Relaxed structures: Fm-3m GeTe(100) on Immm Li2PdO2(001)

5 cells of GeTe(100) on 8 of Li2PdO2(001), with [001] along [100]; the film is strained by +0.5% and +0.4% in the plane and +0.2% along its normal. The learned potential PET-MAD placed the film on the substrate, for up to three pairs of terminations. DFT then relaxed up to 6 Å on each side of the interface, with the rest of the substrate held and the rest of the film rigid, and the same atoms of each slab alone.

The interface (40 Ge, 80 Li, 80 O, 40 Pd and 40 Te atoms), relaxed in r2SCAN+rVV10:
280
Lattice="-5.9769 0 0 -2.9884 -14.9283 0 0 0 60.48" pbc="T T F"
Li -7.477 -13.068 7.796
Li -4.489 -13.068 7.796
Li -7.477 -9.336 7.796
Li -4.489 -9.336 7.796
Li -4.489 -5.604 7.796
Li -1.5 -5.604 7.796
Li -4.489 -1.872 7.796
Li -1.5 -1.872 7.796
O -7.473 -11.204 7.927
O -4.485 -11.204 7.927
O -4.485 -7.471 7.927
O -1.496 -7.471 7.927
O -4.485 -3.739 7.927
O -1.496 -3.739 7.927
O -4.485 -0.007 7.927
O -1.496 -0.007 7.927
Pd -5.977 -11.201 9.28
Pd -2.989 -11.201 9.28
Pd -5.977 -7.469 9.28
Pd -2.989 -7.469 9.28
Pd -5.977 -3.736 9.28
Pd -2.989 -3.736 9.28
Pd -2.989 -0.004 9.28
Pd -0.001 -0.004 9.28
O -7.472 -11.2 10.681
O -4.484 -11.2 10.681
O -4.484 -7.467 10.681
O -1.495 -7.467 10.681
O -4.484 -3.735 10.681
O -1.495 -3.735 10.681
O -4.484 -0.003 10.681
O -1.495 -0.003 10.681
Li -7.472 -13.066 11.149
Li -4.484 -13.066 11.149
Li -7.472 -9.334 11.149
Li -4.484 -9.334 11.149
Li -4.484 -5.602 11.149
Li -1.495 -5.602 11.149
Li -4.484 -1.87 11.149
Li -1.495 -1.87 11.149
Li -5.975 -11.199 12.032
Li -2.986 -11.199 12.032
Li -5.975 -7.467 12.032
Li -2.986 -7.467 12.032
Li -5.975 -3.735 12.032
Li -2.986 -3.735 12.032
Li -5.975 -0.003 12.032
Li -2.986 -0.003 12.032
O -5.977 -13.066 12.486
O -2.988 -13.066 12.486
O -5.977 -9.333 12.486
O -2.988 -9.333 12.486
O -5.977 -5.601 12.486
O -2.988 -5.601 12.486
O -5.977 -1.869 12.486
O -2.988 -1.869 12.486
Pd -7.471 -13.062 13.868
Pd -4.483 -13.062 13.868
Pd -7.471 -9.33 13.868
Pd -4.483 -9.33 13.868
Pd -4.483 -5.598 13.868
Pd -1.494 -5.598 13.868
Pd -4.483 -1.866 13.868
Pd -1.494 -1.866 13.868
O -5.977 -13.062 15.255
O -2.988 -13.062 15.255
O -5.977 -9.33 15.255
O -2.988 -9.33 15.255
O -5.977 -5.598 15.255
O -2.988 -5.598 15.255
O -5.977 -1.866 15.255
O -2.988 -1.866 15.255
Li -5.977 -11.196 15.701
Li -2.988 -11.196 15.701
Li -5.977 -7.464 15.701
Li -2.988 -7.464 15.701
Li -5.977 -3.732 15.701
Li -2.988 -3.732 15.701
Li -2.988 0 15.701
Li 0 0 15.701
Li -7.471 -13.062 16.614
Li -4.483 -13.062 16.614
Li -7.471 -9.33 16.614
Li -4.483 -9.33 16.614
Li -4.483 -5.598 16.614
Li -1.494 -5.598 16.614
Li -4.483 -1.866 16.614
Li -1.494 -1.866 16.614
O -7.471 -11.196 17.06
O -4.483 -11.196 17.06
O -4.483 -7.464 17.06
O -1.494 -7.464 17.06
O -4.483 -3.732 17.06
O -1.494 -3.732 17.06
O -4.483 0 17.06
O -1.494 0 17.06
Pd -5.977 -11.196 18.447
Pd -2.988 -11.196 18.447
Pd -5.977 -7.464 18.447
Pd -2.988 -7.464 18.447
Pd -5.977 -3.732 18.447
Pd -2.988 -3.732 18.447
Pd -2.988 0 18.447
Pd 0 0 18.447
O -7.471 -11.196 19.834
O -4.483 -11.196 19.834
O -4.483 -7.464 19.834
O -1.494 -7.464 19.834
O -4.483 -3.732 19.834
O -1.494 -3.732 19.834
O -4.483 0 19.834
O -1.494 0 19.834
Li -7.471 -13.062 20.28
Li -4.483 -13.062 20.28
Li -7.471 -9.33 20.28
Li -4.483 -9.33 20.28
Li -4.483 -5.598 20.28
Li -1.494 -5.598 20.28
Li -4.483 -1.866 20.28
Li -1.494 -1.866 20.28
Li -5.977 -11.196 21.194
Li -2.988 -11.196 21.194
Li -5.977 -7.464 21.194
Li -2.988 -7.464 21.194
Li -5.977 -3.732 21.194
Li -2.988 -3.732 21.194
Li -2.988 0 21.194
Li 0 0 21.194
O -5.977 -13.062 21.64
O -2.988 -13.062 21.64
O -5.977 -9.33 21.64
O -2.988 -9.33 21.64
O -5.977 -5.598 21.64
O -2.988 -5.598 21.64
O -5.977 -1.866 21.64
O -2.988 -1.866 21.64
Pd -7.471 -13.062 23.027
Pd -4.483 -13.062 23.027
Pd -7.471 -9.33 23.027
Pd -4.483 -9.33 23.027
Pd -4.483 -5.598 23.027
Pd -1.494 -5.598 23.027
Pd -4.483 -1.866 23.027
Pd -1.494 -1.866 23.027
O -5.977 -13.063 24.412
O -2.989 -13.066 24.413
O -5.977 -9.33 24.412
O -2.989 -9.329 24.41
O -5.977 -5.597 24.412
O -2.989 -5.594 24.413
O -5.977 -1.864 24.414
O -2.988 -1.868 24.414
Li -5.978 -11.196 24.871
Li -2.99 -11.197 24.872
Li -5.976 -7.464 24.873
Li -2.988 -7.464 24.872
Li -5.975 -3.732 24.875
Li -2.989 -3.732 24.875
Li -2.986 0 24.874
Li 0 0 24.874
Li -7.471 -13.059 25.758
Li -4.484 -13.062 25.755
Li -7.473 -9.329 25.758
Li -4.482 -9.331 25.754
Li -4.483 -5.598 25.759
Li -1.493 -5.6 25.753
Li -4.482 -1.864 25.756
Li -1.493 -1.867 25.759
O -7.459 -14.925 26.229
O -7.481 -11.195 26.217
O -4.481 -11.198 26.217
O -4.48 -7.464 26.219
O -1.495 -7.463 26.218
O -4.49 -3.728 26.23
O -1.484 -3.735 26.23
O -1.503 -0.003 26.229
Pd -8.963 -14.922 27.619
Pd -5.982 -11.19 27.612
Pd -2.991 -11.207 27.623
Pd -5.976 -7.474 27.618
Pd -2.988 -7.457 27.62
Pd -5.975 -3.726 27.637
Pd -2.988 -3.734 27.622
Pd -2.987 -0.001 27.637
O -7.49 -14.91 28.982
O -7.463 -11.192 28.974
O -4.501 -11.197 28.976
O -7.466 -7.471 28.978
O -4.484 -7.466 28.975
O -4.461 -3.726 28.997
O -1.51 -3.739 28.986
O -1.468 -0.004 29
Li -4.462 -13.061 29.135
Li -4.525 -9.332 29.128
Li -1.54 -5.607 29.133
Li -7.487 -13.048 29.248
Li -7.45 -9.333 29.228
Li -4.462 -5.603 29.208
Li -1.503 -1.875 29.186
Li -4.508 -1.85 29.158
Te -3.071 -12.374 31.828
Te -5.911 -9.33 31.843
Te -3.113 -0.437 31.849
Ge -5.873 -12.053 31.889
Ge -3.119 -9.099 31.942
Te -2.989 -6.36 31.862
Te -6.034 -3.403 31.874
Ge -0.316 -0.192 31.906
Ge -6.165 -6.177 31.993
Ge -3.234 -3.22 31.97
Ge -3.189 -0.261 34.628
Te -6.026 -12.37 34.688
Ge -2.97 -12.209 34.659
Te -2.974 -9.377 34.702
Ge -6.083 -9.195 34.718
Ge -3.112 -6.176 34.697
Ge -6.13 -3.207 34.654
Te -0.084 -0.415 34.738
Te -5.987 -6.382 34.757
Te -3.028 -3.391 34.776
Ge -6.024 -12.334 37.782
Te -3.036 -12.334 37.782
Te -6.024 -9.349 37.782
Ge -3.036 -9.349 37.782
Ge -6.024 -6.363 37.782
Te -3.036 -6.363 37.782
Te -6.025 -3.378 37.782
Ge -3.036 -3.378 37.782
Ge -6.024 -0.392 37.782
Te -3.036 -0.392 37.782
Te -6.024 -12.334 40.759
Ge -3.036 -12.334 40.759
Ge -6.024 -9.349 40.759
Te -3.036 -9.349 40.759
Te -6.024 -6.363 40.759
Ge -3.036 -6.363 40.759
Ge -6.025 -3.378 40.759
Te -3.036 -3.378 40.759
Te -6.024 -0.392 40.759
Ge -3.036 -0.392 40.759
Ge -6.024 -12.334 43.736
Te -3.036 -12.334 43.736
Te -6.024 -9.349 43.736
Ge -3.036 -9.349 43.736
Ge -6.024 -6.363 43.736
Te -3.036 -6.363 43.736
Te -6.025 -3.378 43.736
Ge -3.036 -3.378 43.736
Ge -6.024 -0.392 43.736
Te -3.036 -0.392 43.736
Te -6.024 -12.334 46.713
Ge -3.036 -12.334 46.713
Ge -6.024 -9.349 46.713
Te -3.036 -9.349 46.713
Te -6.024 -6.363 46.713
Ge -3.036 -6.363 46.713
Ge -6.025 -3.378 46.713
Te -3.036 -3.378 46.713
Te -6.024 -0.392 46.713
Ge -3.036 -0.392 46.713
Te -2.96 -12.41 49.746
Te -5.948 -9.424 49.746
Te -2.96 -6.439 49.746
Te -5.948 -3.453 49.746
Te -2.96 -0.467 49.746
Ge -6.098 -12.268 49.858
Ge -3.11 -9.283 49.858
Ge -6.098 -6.297 49.858
Ge -3.11 -3.311 49.858
Ge -0.121 -0.326 49.858
Ge -3.159 -12.209 52.523
Ge -6.148 -9.224 52.523
Ge -3.159 -6.238 52.523
Ge -6.148 -3.252 52.523
Ge -3.159 -0.267 52.523
Te -5.941 -12.425 52.692
Te -2.953 -9.439 52.692
Te -5.941 -6.454 52.692
Te -2.953 -3.468 52.692
Te -5.941 -0.482 52.692

The strained slab of Fm-3m GeTe(100) alone (40 Ge and 40 Te atoms), relaxed in r2SCAN+rVV10:
80
Lattice="-5.9769 0 0 -2.9884 -14.9283 0 0 0 34.56" pbc="T T F"
Te -3.016 -12.324 6.835
Te -6.004 -9.339 6.835
Te -3.016 -6.353 6.835
Te -6.004 -3.367 6.835
Te -3.016 -0.382 6.835
Ge -6.202 -12.122 7.023
Ge -3.214 -9.137 7.023
Ge -6.202 -6.151 7.023
Ge -3.214 -3.165 7.023
Ge -0.225 -0.18 7.023
Ge -3.167 -12.168 9.661
Ge -6.155 -9.182 9.661
Ge -3.167 -6.196 9.661
Ge -6.155 -3.211 9.661
Ge -3.167 -0.225 9.661
Te -6.012 -12.32 9.78
Te -3.024 -9.335 9.78
Te -6.012 -6.349 9.78
Te -3.024 -3.363 9.78
Te -6.012 -0.378 9.78
Ge -6.066 -12.251 12.817
Te -3.077 -12.251 12.817
Te -6.066 -9.266 12.817
Ge -3.077 -9.266 12.817
Ge -6.066 -6.28 12.817
Te -3.077 -6.28 12.817
Te -6.066 -3.294 12.817
Ge -3.077 -3.294 12.817
Te -3.077 -0.309 12.817
Ge -0.089 -0.309 12.817
Te -6.066 -12.251 15.794
Ge -3.077 -12.251 15.794
Ge -6.066 -9.266 15.794
Te -3.077 -9.266 15.794
Te -6.066 -6.28 15.794
Ge -3.077 -6.28 15.794
Ge -6.066 -3.294 15.794
Te -3.077 -3.294 15.794
Ge -3.077 -0.309 15.794
Te -0.089 -0.309 15.794
Ge -6.066 -12.251 18.771
Te -3.077 -12.251 18.771
Te -6.066 -9.266 18.771
Ge -3.077 -9.266 18.771
Ge -6.066 -6.28 18.771
Te -3.077 -6.28 18.771
Te -6.066 -3.294 18.771
Ge -3.077 -3.294 18.771
Te -3.077 -0.309 18.771
Ge -0.089 -0.309 18.771
Te -6.066 -12.251 21.749
Ge -3.077 -12.251 21.749
Ge -6.066 -9.266 21.749
Te -3.077 -9.266 21.749
Te -6.066 -6.28 21.749
Ge -3.077 -6.28 21.749
Ge -6.066 -3.294 21.749
Te -3.077 -3.294 21.749
Ge -3.077 -0.309 21.749
Te -0.089 -0.309 21.749
Te -3.001 -12.327 24.781
Te -5.989 -9.341 24.781
Te -3.001 -6.356 24.781
Te -5.989 -3.37 24.781
Te -3.001 -0.384 24.781
Ge -6.139 -12.185 24.894
Ge -3.151 -9.2 24.894
Ge -6.139 -6.214 24.894
Ge -3.151 -3.228 24.894
Ge -0.163 -0.243 24.894
Ge -3.201 -12.126 27.558
Ge -6.189 -9.141 27.558
Ge -3.201 -6.155 27.558
Ge -6.189 -3.169 27.558
Ge -3.201 -0.184 27.558
Te -5.983 -12.342 27.728
Te -2.994 -9.356 27.728
Te -5.983 -6.37 27.728
Te -2.994 -3.385 27.728
Te -5.983 -0.399 27.728
